Relaxed surfaces of HfWTc2 (Fm-3m)

Miller indices refer to the conventional cell with roughly a = 6.3 Å. A slab's termination, or an adsorbate's site, needn't be the most stable one. Unless it was free, the lattice is the bulk crystal's, which may come from another functional.

A (110) slab (7 Hf, 14 Tc and 7 W atoms), relaxed in r2SCAN:
28
Lattice="4.4874 0 0 0 6.3461 0 0 0 28.4621" pbc="T T F"
Hf 0 0 7.363
Tc 2.244 1.634 7.607
Tc 2.244 4.712 7.607
W 0 3.173 7.708
W 2.244 0 9.651
Tc 0 1.564 9.735
Tc 0 4.783 9.735
Hf 2.244 3.173 9.782
Hf 0 0 11.976
Tc 2.244 1.585 11.994
W 0 3.173 12.008
Tc 2.244 4.761 11.994
W 2.244 0 14.231
Tc 0 1.583 14.231
Hf 2.244 3.173 14.231
Tc 0 4.763 14.231
Hf 0 0 16.486
Tc 2.244 1.585 16.468
W 0 3.173 16.454
Tc 2.244 4.761 16.468
Tc 0 1.564 18.727
Hf 2.244 3.173 18.681
Tc 0 4.783 18.727
W 2.244 0 18.812
W 0 3.173 20.755
Tc 2.244 1.634 20.855
Tc 2.244 4.712 20.855
Hf 0 0 21.099

A (111) slab (4 Hf, 8 Tc and 4 W atoms), relaxed in r2SCAN with the first 6 atoms held:
16
Lattice="4.4874 0 0 -2.2437 3.8862 0 0 0 28.7397" pbc="T T F"
Tc 2.244 1.295 12.08
W 0 0 12.996
Tc 0 2.591 13.912
Hf 2.244 1.295 14.828
Tc 0 0 15.744
W 0 2.591 16.66
Hf 0 0 7.578
Tc 0 2.591 8.537
W 2.244 1.295 9.283
Tc 0 0 10.245
Hf 0 2.591 11.165
Tc 2.244 1.295 17.59
Hf 0 0 18.503
Tc 0 2.591 19.47
W 2.244 1.295 20.223
Tc 0 0 21.037

A (331) slab (14 Hf, 28 Tc and 14 W atoms), relaxed in r2SCAN:
56
Lattice="4.4874 0 0 0 19.56 0 0 0 25.1913" pbc="T T F"
Hf 0 19.555 7.593
Tc 2.244 18.021 8.044
Tc 0 8.206 8.06
W 2.244 6.751 8.505
W 0 16.512 8.463
Tc 0 5.203 8.705
Tc 2.244 15 8.686
Hf 2.244 3.556 8.779
Hf 0 13.319 8.831
Tc 0 1.999 9.371
Tc 2.244 11.754 9.387
W 2.244 0.53 9.649
W 0 10.24 9.733
Tc 2.244 8.793 10.033
Tc 0 18.55 10.078
Hf 0 7.224 10.458
Hf 2.244 17 10.465
Tc 2.244 5.654 10.765
Tc 0 15.411 10.769
W 0 4.116 11.038
W 2.244 13.877 11.028
Tc 2.244 2.631 11.452
Tc 0 12.379 11.462
Hf 0 1.076 11.894
Hf 2.244 10.852 11.869
Tc 0 9.288 12.235
Tc 2.244 19.075 12.23
W 2.244 7.721 12.596
W 0 17.501 12.596
Tc 0 6.154 12.957
Tc 2.244 15.927 12.961
Hf 2.244 4.591 13.323
Hf 0 14.366 13.298
Tc 0 3.063 13.729
Tc 2.244 12.811 13.739
W 2.244 1.565 14.164
W 0 11.326 14.153
Tc 0 0.032 14.422
Tc 2.244 9.788 14.426
Hf 0 8.218 14.733
Hf 2.244 18.002 14.727
Tc 0 16.452 15.113
Tc 2.244 6.649 15.158
W 0 5.202 15.458
W 2.244 14.912 15.542
Tc 2.244 3.688 15.804
Tc 0 13.443 15.82
Hf 0 2.123 16.36
Hf 2.244 11.886 16.412
Tc 2.244 0.442 16.505
Tc 0 10.239 16.486
W 2.244 8.691 16.687
W 0 18.49 16.728
Tc 0 7.237 17.131
Tc 2.244 16.981 17.147
Hf 0 15.448 17.599

A (100) slab (10 Hf, 20 Tc and 10 W atoms), relaxed in r2SCAN:
40
Lattice="6.3461 0 0 0 6.3461 0 0 0 30.8652" pbc="T T F"
Tc 1.587 1.587 7.752
Tc 1.587 4.76 7.752
Hf 6.209 0 8.938
Hf 3.31 3.173 8.938
W 2.962 0 9.191
W 0.211 3.173 9.191
Tc 1.587 1.587 10.689
Tc 4.76 1.587 10.653
Tc 1.587 4.76 10.689
Tc 4.76 4.76 10.653
W 6.331 0 12.24
W 3.188 3.173 12.24
Hf 3.185 0 12.28
Hf 6.334 3.173 12.28
Tc 1.587 1.587 13.843
Tc 1.587 4.76 13.843
Tc 4.76 1.587 13.855
Tc 4.76 4.76 13.855
Hf 0.001 0 15.433
W 3.169 0 15.433
W 0.004 3.173 15.433
Hf 3.172 3.173 15.433
Tc 1.587 1.587 17.022
Tc 4.76 1.587 17.011
Tc 1.587 4.76 17.022
Tc 4.76 4.76 17.011
Hf 3.185 0 18.585
W 6.331 0 18.626
W 3.188 3.173 18.626
Hf 6.334 3.173 18.585
Tc 1.587 1.587 20.176
Tc 4.76 1.587 20.213
Tc 1.587 4.76 20.176
Tc 4.76 4.76 20.213
W 2.962 0 21.674
W 0.211 3.173 21.674
Hf 6.209 0 21.928
Hf 3.31 3.173 21.928
Tc 1.587 1.587 23.113
Tc 1.587 4.76 23.113

A (211) slab (8 Hf, 16 Tc and 8 W atoms), relaxed in r2SCAN:
32
Lattice="4.4874 0 0 0 10.9918 0 0 0 24.0677" pbc="T T F"
Hf 2.244 3.771 7.514
Tc 2.244 0.93 7.676
Tc 2.244 6.392 7.691
W 2.244 9.184 7.813
Hf 0 0.037 8.671
Tc 0 2.843 8.807
W 0 5.511 8.801
Tc 0 8.278 8.788
W 2.244 1.802 10.003
Tc 2.244 4.534 10.102
Hf 2.244 7.276 10.122
Tc 2.244 10.056 10.1
Tc 0 0.895 11.331
Hf 0 3.623 11.362
Tc 0 6.393 11.386
W 0 9.178 11.371
Hf 2.244 0.041 12.706
Tc 2.244 2.769 12.737
W 2.244 5.478 12.697
Tc 2.244 8.262 12.681
Hf 0 7.38 13.945
Tc 0 4.6 13.968
Tc 0 10.122 13.966
W 0 1.862 14.065
Tc 2.244 0.821 15.261
Tc 2.244 6.378 15.28
W 2.244 9.145 15.266
Hf 2.244 3.627 15.396
W 0 5.471 16.255
Tc 0 2.734 16.392
Tc 0 8.264 16.377
Hf 0 10.885 16.553
